Relaxed structures: amorphous Zn14Hf6Si5Te75 oxide

A learned potential made each cell by melting and quenching, and DFT then relaxed it at 0 K.

A cell of the glass, with its volume free (Hf2O65Si2Te26Zn5), relaxed in r2SCAN+rVV10:
100
Lattice="11.4494 0 0 0 11.4494 0 0 0 11.4494" pbc="T T T"
O 10.629 0.227 0.081
Te 9.041 9.017 0.056
Si 2.562 5.52 0.224
O 3.106 10.513 0.39
Te 7.714 5.906 0.627
O 8.491 1.472 0.836
O 2.659 7.037 0.757
O 5.931 2.454 0.866
O 0.754 9.216 0.853
Te 4.269 0.366 1.078
O 8.062 4.043 1.228
O 5.706 10.587 1.168
O 3.264 4.516 1.317
Si 7.444 2.569 1.463
O 1.191 0.378 1.641
O 0.434 2.971 1.561
Te 1.98 8.349 2.017
O 7.848 8.823 2.266
Te 11.014 1.541 2.434
Te 10.883 4.842 2.495
Te 4.68 4.528 2.619
O 0.594 7.29 2.675
Te 6.098 8.944 2.764
O 7.244 2.177 3.036
O 3.843 10.859 3.168
O 10.052 3.261 3.269
O 4.051 3.064 3.526
O 9.659 6.052 3.479
Zn 1.905 11.372 3.573
O 3.957 5.906 3.737
Te 10.696 8.919 3.707
O 1.02 9.657 3.682
O 0.773 4.802 3.787
O 0.626 1.419 3.988
O 6.351 10.319 4.028
O 7.675 4.54 4.086
O 6.287 7.462 4.216
Te 4.894 0.293 4.569
O 10.008 10.508 4.621
Te 8.149 2.774 4.693
O 2.989 1.016 4.918
Te 2.356 2.838 5.123
Te 8.721 5.821 5.219
O 10.983 7.982 5.285
Te 0.909 6.268 5.433
Te 4.882 6.9 5.371
O 6.576 2.463 5.723
O 10.616 5.493 5.818
O 5.708 5.318 5.853
Te 8.435 10.804 5.898
O 8.179 8.957 6.121
O 4.599 10.73 6.083
O 8.659 4.182 6.309
O 3.729 3.161 6.375
O 10.25 1.956 6.481
O 1.371 4.693 6.549
Te 11.4 0.506 6.7
O 1.391 2.083 6.678
Zn 10.989 3.71 6.759
Hf 5.496 3.573 6.973
O 5.756 7.814 7.067
O 0.981 7.027 7.264
O 9.76 10.95 7.302
O 7.061 10.752 7.461
O 3.459 5.896 7.774
Te 2.683 9.138 7.937
Te 7.089 8.868 7.987
Zn 5.057 11.367 7.958
O 8.966 6.543 8.209
O 5.334 1.917 8.288
Te 10.846 8.104 8.364
O 0.852 9.5 8.412
O 10.912 4.645 8.537
O 0.408 0.872 8.577
O 3.157 10.857 8.554
O 5.68 4.697 8.653
Hf 1.473 5.525 8.706
Te 2.184 1.713 8.755
Te 9.086 4.877 9.023
O 1.675 3.484 9.081
Te 4.7 6.342 9.129
O 5.596 9.574 9.058
O 3.078 8.015 9.365
O 0.254 6.975 9.59
O 9.969 9.102 9.823
O 7.381 2.435 9.968
Te 5.56 2.556 10.221
O 3.355 5.439 10.215
Te 9.228 1.208 10.515
O 10.179 2.816 10.491
O 5.033 0.659 10.635
O 1.834 1.506 10.693
Zn 6.151 10.267 10.722
O 9.187 5.62 10.823
Zn 0.576 3.156 11.007
O 7.64 7.852 11.005
O 8.044 10.505 11
O 1.135 5.023 11.156
O 6.131 5.486 11.254
Te 1.104 10.995 11.321

A cell of the glass, with its volume free (Hf2O65Si2Te26Zn5), relaxed in r2SCAN+rVV10:
100
Lattice="11.5116 0 0 0 11.5116 0 0 0 11.5116" pbc="T T T"
Te 5.158 0.782 0.114
Te 5.765 6.535 0.263
O 10.855 6.735 0.29
Zn 1.178 1.923 0.593
O 7.099 5.075 0.601
Te 8.997 5.782 0.627
O 8.342 9.882 0.551
O 9.189 2.383 0.719
Te 1.127 5.192 0.895
Zn 7.265 2.933 0.951
O 4.281 5.697 1
O 5.191 2.939 1.068
O 2.48 3.599 1.125
O 2.415 0.41 1.338
Te 1.835 10.148 1.544
O 5.824 0.213 1.741
O 3.557 9.417 1.889
Zn 6.983 10.214 1.942
O 8.422 7.293 1.954
Te 4.032 3.799 2.256
O 0.633 2.017 2.545
O 5.991 8.69 2.731
O 7.759 3.199 2.795
O 11.076 4.548 2.974
O 0.654 7.038 3.103
O 8.305 10.856 3.235
O 3.762 2.128 3.283
O 1.337 10.519 3.286
Te 10.601 2.669 3.374
Zn 2.09 0.955 3.473
O 6.92 5.638 3.601
Te 4.33 8.703 3.601
Te 10.031 10.332 3.603
Te 7.994 7.227 3.789
Si 7.29 4.082 4.006
O 10.57 0.437 4.391
Te 5.659 1.497 4.378
O 2.076 4.901 4.404
Te 0.109 5.876 4.367
O 9.579 6.456 4.386
O 4.392 10.425 4.369
O 5.871 3.43 4.59
O 11.428 2.844 5.056
O 8.391 4.067 5.212
O 9.486 9.51 5.248
O 5.686 8.038 5.349
O 1.851 0.595 5.435
O 7.172 1.152 5.702
O 4.034 6.16 5.726
O 4.465 1.331 5.763
Te 3.303 4.386 5.761
O 0.194 8.247 5.787
Hf 0.002 1.131 6.176
O 2.818 9.101 6.184
Hf 3.469 11.074 6.165
Te 6.893 9.903 6.299
O 7.135 5.909 6.462
Si 8.04 4.558 6.732
O 9.604 1.694 6.829
Te 5.584 6.957 6.928
Te 1.879 7.721 7.004
Te 10.497 9.101 6.959
O 11.221 10.82 7.004
O 5.308 10.529 7.089
O 2.023 4.41 7.205
Te 7.905 1.357 7.472
O 7.268 3.384 7.513
O 9.413 4.916 7.543
O 7.096 8.403 7.455
O 8.14 10.82 7.482
O 4.877 4.826 7.618
O 1.039 1.64 7.925
O 2.912 11.218 8.112
O 0.713 8.74 8.193
O 3.783 2.522 8.311
O 3.061 7.7 8.568
Te 2.069 3.175 8.872
O 10.938 6.542 9.045
Te 10.377 4.433 9.145
Te 5.151 3.837 9.151
Te 1.481 11.504 9.284
O 9.766 2.496 9.418
Te 4.237 9.445 9.684
Zn 3.407 6.356 9.939
O 3.473 4.358 9.956
O 5.534 5.861 9.984
O 10.167 9.082 10.131
O 2.201 1.511 10.227
O 8.996 4.869 10.309
Te 0.182 7.693 10.302
Te 8.299 9.027 10.443
O 2.648 10.23 10.467
Te 9.501 1.218 10.839
O 1.631 6.119 10.768
O 5.498 10.485 10.781
O 8.258 7.169 10.919
O 4.209 7.999 10.907
O 6.76 1.564 11.015
O 11.28 0.798 11.265
O 0.18 3.88 11.509

A cell of the glass, with its volume free (Hf2O65SiTe27Zn5), relaxed in r2SCAN+rVV10:
100
Lattice="11.5565 0 0 0 11.5565 0 0 0 11.5565" pbc="T T T"
O 5.218 6.006 0.041
Te 0.987 3.475 0.332
O 9.513 3.538 0.512
O 9.439 8.022 0.497
O 6.761 2.954 0.628
Te 9.805 6.18 0.616
Zn 8.513 9.783 0.559
O 10.061 10.937 0.718
O 0.555 7.22 0.846
O 2.332 5.266 0.903
Te 6.558 1.044 1.001
O 7.963 5.676 0.98
O 3.212 7.805 1.035
Te 4.511 4.713 1.15
O 6.906 9.925 1.623
O 0.922 0.612 1.748
Te 5.487 8.713 1.736
Te 7.879 3.943 1.897
Te 2.674 11.109 1.908
Te 10.563 0.484 2.11
O 5.026 1.401 2.122
O 7.939 1.07 2.181
Te 2.182 6.642 2.231
O 6.103 4.639 2.414
O 10.16 5.746 2.454
O 4.386 9.978 2.519
O 4.045 5.952 2.603
O 1.668 9.735 2.619
O 2.938 2.964 2.804
O 11.401 7.923 3.376
O 10.545 10.687 3.389
O 3.032 0.379 3.625
O 1.476 5.055 3.663
Te 4.135 1.925 3.85
O 8.644 7.796 3.924
O 5.981 7.909 3.911
Te 1.158 3.259 4.013
Zn 6.057 5.931 3.989
Te 10.194 6.793 4.182
O 7.886 5.101 4.292
Hf 0.561 9.693 4.389
O 8.872 2.582 4.461
O 4.943 4.662 4.976
O 7.434 0.032 5.159
O 2.198 8.573 5.215
Te 7.151 8.737 5.178
O 2.503 2.59 5.262
O 0.901 11.342 5.292
Te 9.101 0.742 5.518
Te 7.914 3.735 5.62
O 0.138 4.012 5.574
O 10.831 8.755 5.748
Te 3.468 5.052 6.004
O 5.467 9.59 6.061
O 4.092 0.526 6.192
Zn 2.142 0.682 6.311
O 6.954 7.097 6.273
O 4.171 6.845 6.458
O 9.251 4.631 6.633
O 8.563 1.887 6.933
Te 2.969 8.32 6.873
O 9.586 10.777 7.04
Te 5.588 11.288 6.981
O 4.173 3.915 7.36
Te 11.063 3.933 7.377
O 1.71 7.066 7.461
Te 10.431 9.161 7.571
O 7.989 8.968 7.759
O 0.567 10.174 7.933
O 1.495 1.205 8.073
O 1.495 4.165 8.053
O 11.099 5.67 8.079
Te 7.477 7.179 8.165
O 6.091 5.429 8.419
O 4.771 10.665 8.553
Te 6.485 3.598 8.676
O 10.428 1.027 8.774
Te 3.101 3.236 8.989
O 5.975 7.814 9.114
Te 0.494 0.115 9.202
Hf 1.296 6.067 9.199
Te 8.639 11.413 9.163
O 3.127 5.056 9.576
O 10.028 10.199 9.624
Zn 4.741 6.283 9.732
Zn 5.885 9.68 9.774
O 5.065 3.245 9.862
O 7.858 3.962 9.878
O 3.062 7.5 9.867
O 0.142 7.687 9.883
Te 9.69 2.869 10.288
O 7.545 10.402 10.479
O 8.622 1.298 10.618
O 0.407 4.734 10.613
O 11.419 2.095 11.012
O 2.49 2.814 11.008
Si 3.23 8.491 11.117
O 1.964 9.537 11.126
O 4.679 9.267 11.289
Te 0.118 8.774 11.41

A cell of the glass, with its volume free (Hf2O65Si2Te26Zn5), relaxed in r2SCAN+rVV10:
100
Lattice="11.5725 0 0 0 11.5725 0 0 0 11.5725" pbc="T T T"
Te 7.973 3.217 0.039
O 9.726 5.253 0.203
O 3.288 4.197 0.348
O 4.738 0.175 0.792
O 7.394 1.525 0.756
Te 10.484 11.232 0.904
O 5.785 5.361 1.063
O 3.443 6.646 1.066
O 7.229 10.497 1.145
O 0.357 0.947 1.23
O 3.936 9.166 1.342
O 8.144 6.758 1.55
Te 3.956 3.136 1.843
O 8.728 3.445 1.789
O 10.905 6.924 1.753
O 11.443 4.246 2.13
Te 6.376 6.829 2.145
O 10.826 9.865 2.109
Te 9.748 5.436 2.152
Si 3.324 7.861 2.162
O 2.094 2.848 2.305
Te 3.988 10.923 2.272
O 1.776 8.13 2.483
Zn 8.012 1.789 2.734
O 9.905 0.841 2.751
Te 0.09 1.652 3.022
Te 1.517 4.829 2.997
Te 7.45 10.075 2.975
O 3.968 4.459 3.099
Hf 11.478 8.253 3.168
O 5.482 10.118 3.236
O 4.399 1.114 3.371
O 4.198 7.536 3.483
O 0.959 0.178 3.725
O 6.743 5.885 3.743
O 7.479 0.179 3.809
O 6.608 2.645 3.903
O 9.557 7.923 3.928
O 0.342 6.215 4.171
O 1.319 3.972 4.664
O 7.059 8.631 4.656
Te 5.561 1.404 4.855
Zn 5.058 8.538 4.948
O 0.396 8.987 4.993
O 9.984 4.538 5.186
Te 5.387 5.228 5.218
Zn 1.551 11.239 5.428
O 4.506 2.874 5.494
Te 8.561 7.729 5.479
Te 0.045 5.282 5.868
Te 8.574 3.198 5.983
O 5.227 6.917 6.135
O 5.084 10.088 6.086
O 6.943 4.712 6.167
Te 9.845 11.536 6.198
O 3.105 0.513 6.301
O 2.432 9.569 6.304
O 10.037 1.884 6.431
O 10.742 6.98 6.399
O 9.068 9.296 6.398
O 1.818 6.92 6.609
O 0.03 11.238 6.694
Te 0.662 8.416 6.778
O 7.307 2.038 7.147
O 4.053 4.814 7.137
Te 3.352 3.032 7.186
Te 3.76 10.569 7.289
Zn 3.616 6.779 7.398
O 9.036 4.038 7.658
O 4.836 2.174 8.019
O 9.208 11.272 7.998
Te 7.756 5.501 8.43
O 4.12 8.357 8.427
Si 6.398 2.402 8.457
Te 7.988 9.807 8.498
O 9.037 8.325 8.944
O 0.177 2.358 8.969
O 6.697 3.963 8.974
O 1.713 9.811 8.969
O 2.876 3.402 9.158
O 9.601 5.685 9.226
Zn 10.344 3.68 9.288
Te 0.573 11.164 9.436
O 6.577 1.465 9.755
O 2.048 0.73 9.868
O 0.534 4.609 10.073
O 2.609 6.486 10.148
O 5.293 10.236 10.066
Te 1.518 2.686 10.24
O 7.46 6.17 10.249
Te 3.935 8.937 10.232
O 8.039 10.573 10.212
O 11.388 7.264 10.287
O 9.425 2.598 10.65
Te 9.294 6.968 10.702
O 5.168 7.623 10.869
Te 1.001 6.1 11.14
Te 4.389 5.774 11.159
O 0.241 10.47 11.241
Hf 6.479 11.539 11.151

A cell of the glass, with its volume free (Hf2O65Si2Te26Zn5), relaxed in r2SCAN+rVV10:
100
Lattice="11.6171 0 0 0 11.6171 0 0 0 11.6171" pbc="T T T"
O 11.502 0.58 0.061
O 10.08 3.125 0.218
O 10.744 9.292 0.356
O 6.045 2.658 0.496
Te 2.61 8.713 0.451
Te 0.916 4.149 0.714
O 5.959 0.206 0.796
O 9.3 6.599 0.847
O 1.64 10.372 0.763
Te 9.936 1.361 0.851
Te 4.529 5.14 0.986
Te 6.264 9.936 1.036
O 8.102 9.954 0.993
O 2.745 4.172 1.188
Te 7.997 5.266 1.189
O 6.399 6.288 1.185
O 0.242 5.535 1.709
O 3.809 9.001 1.796
Te 0.045 9.881 1.845
O 0.602 2.666 1.957
O 1.054 8.323 2.225
Te 6.021 1.947 2.439
O 7.91 1.64 2.516
O 3.907 6.023 2.51
Zn 10.36 6.411 2.716
O 6.3 3.821 2.838
O 6.002 10.526 2.947
O 10.184 8.478 2.971
O 8.461 5.548 3.056
Te 4.713 7.531 3.551
Te 0.834 2.041 3.769
O 10.61 1.969 4.004
O 9.253 10.987 4.005
Zn 1.274 7.648 4.079
O 7.654 8.773 4.084
O 3.775 1.973 4.273
O 11.488 6.235 4.396
Hf 8.664 1.479 4.492
O 1.064 3.777 4.489
Hf 7.13 4.749 4.517
O 3.125 7.392 4.539
Te 9.496 9.217 4.54
O 6.465 1.419 4.611
O 5.659 6.236 4.601
Te 6.504 10.198 4.789
O 8.36 3.3 5.077
O 0.466 9.209 5.081
O 5.072 9.055 5.212
Si 0.39 5.039 5.352
O 0.566 0.296 5.624
O 5.544 3.782 5.595
Te 4.898 1.983 5.718
Te 3.506 4.981 5.836
O 8.219 6.041 5.786
O 1.671 5.619 6.203
O 8.764 0.649 6.376
O 10.965 4.416 6.417
Te 1.212 10.373 6.359
O 3.187 3.279 6.72
O 7.285 9.315 6.689
Te 6.305 7.768 7.077
O 4.14 5.858 7.368
Te 11.214 2.554 7.453
Te 8.734 5.573 7.512
O 10.807 7.313 7.73
O 6.35 0.107 7.84
O 7.088 4.588 7.77
O 11.555 10.087 7.835
Te 9.793 9.125 8
Te 8.056 0.771 8.121
O 2.044 0.961 8.22
O 7.873 7.2 8.19
O 9.696 3.215 8.306
O 0.995 3.489 8.395
O 5.307 8.421 8.534
Te 2.755 2.676 8.845
O 8.953 10.838 8.793
Te 0.379 6.276 8.852
O 11.103 1.27 9.067
Si 6.573 4.37 9.33
Te 4.829 10.406 9.285
O 5.796 2.96 9.449
Te 3.797 6.289 9.42
O 2.784 4.747 9.738
O 5.534 5.591 9.693
O 9.668 8.725 9.81
Te 0.922 0.425 9.975
O 10.639 5.569 9.963
Zn 9.646 3.844 10.129
O 4.502 0.688 10.169
O 0.701 7.524 10.184
O 7.851 4.564 10.281
O 6.354 10.244 10.35
O 1.805 2.043 10.535
O 3.628 9.565 10.564
Te 6.207 1.364 10.709
Zn 9.045 10.261 10.945
O 8.842 0.661 11.152
Zn 10.501 7.446 11.167
O 3.882 6.533 11.457

A cell of the glass, with its volume free (Hf2O65Si2Te26Zn5), relaxed in r2SCAN+rVV10:
100
Lattice="11.494 0 0 0 11.494 0 0 0 11.494" pbc="T T T"
O 3.974 6.71 0.184
O 0.861 10.554 0.168
Te 5.124 2.353 0.333
O 0.792 1.741 0.469
O 5.71 10.103 0.589
Te 10.973 0.301 0.926
O 8.289 3.495 1.015
O 3.717 3.328 1.102
Te 9.932 8.031 1.132
O 11.239 6.524 1.429
Hf 1.639 3.189 1.502
O 10.058 9.894 1.56
Te 7.667 5.276 1.799
Te 6.702 11.256 1.786
O 11.226 3.75 1.944
O 5.445 1.175 1.956
O 9.399 0.986 2.31
O 6.308 4.135 2.468
O 0.395 0.284 2.564
O 1.712 5.186 2.63
O 7.098 7.019 2.836
O 4.36 5.816 2.857
Te 11.139 5.34 3.003
O 2.871 10.777 2.962
O 8.967 5 3.079
O 2.225 2.376 3.235
O 10.111 7.873 3.16
O 5.555 10.224 3.155
Si 1.363 10.941 3.549
Te 2.61 6.579 3.642
Te 9.229 2.041 3.848
Te 4.992 4.396 3.942
O 0.704 9.519 3.895
Si 4.171 10.57 3.903
O 7.415 1.845 4.014
Te 10.135 9.498 4.163
O 8.053 9.178 4.399
O 0.84 6.626 4.55
Te 6.983 7.647 4.629
O 4.389 0.409 4.828
O 1.42 0.349 4.939
O 3.805 9.31 4.949
O 6.179 5.308 5.039
O 3.237 5.436 5.045
Te 2.066 2.177 5.11
O 9.698 0.657 5.178
O 0.48 3.123 5.183
O 8.471 6.659 5.302
Te 6.152 0.443 5.794
O 10.501 8.671 5.819
Te 8.449 4.824 5.926
O 10.337 5.228 6.209
O 5.665 2.167 6.429
Hf 11.48 6.989 6.377
O 1.871 8.006 6.592
Te 2.99 9.541 6.71
Te 9.81 0.834 7.144
O 9.699 2.673 7.124
Zn 11.479 3.685 7.063
O 5.381 10.872 7.143
O 1.31 5.515 7.192
O 7.94 0.462 7.292
O 3.62 3.996 7.398
Te 3.136 5.953 7.37
O 7.556 8.209 7.431
O 1.143 1.854 7.454
O 7.613 5.149 7.515
O 4.22 8.519 7.616
O 10.314 7.154 8.097
Zn 6.029 9.226 8.062
O 3.795 1.445 8.219
Te 4.999 2.958 8.219
Te 8.942 8.346 8.686
Te 2.021 1.632 9.082
O 0.082 3.853 9.087
O 1.863 11.247 9.15
O 2.864 6.039 9.274
O 1.57 8.594 9.335
Zn 7.693 5.356 9.397
Te 7.445 0.559 9.489
O 9.318 0.724 9.49
O 7.218 10.202 9.476
O 8.115 3.483 9.791
O 5.202 8.321 9.921
O 4.177 3.277 10.043
O 8.185 7.177 9.961
Te 0.376 9.839 9.964
Te 0.333 5.366 10.126
Zn 3.075 7.845 10.249
O 5.963 5.56 10.386
Te 4.524 10.519 10.609
Zn 3.591 4.95 10.854
Te 9.423 3.146 11.048
O 10.105 4.975 11.002
O 10.967 8.309 10.991
O 4.029 0.866 11.252
O 1.588 4.523 11.305
Te 5.791 7.184 11.31
O 3.198 9.546 11.365
O 7.275 0.717 11.473
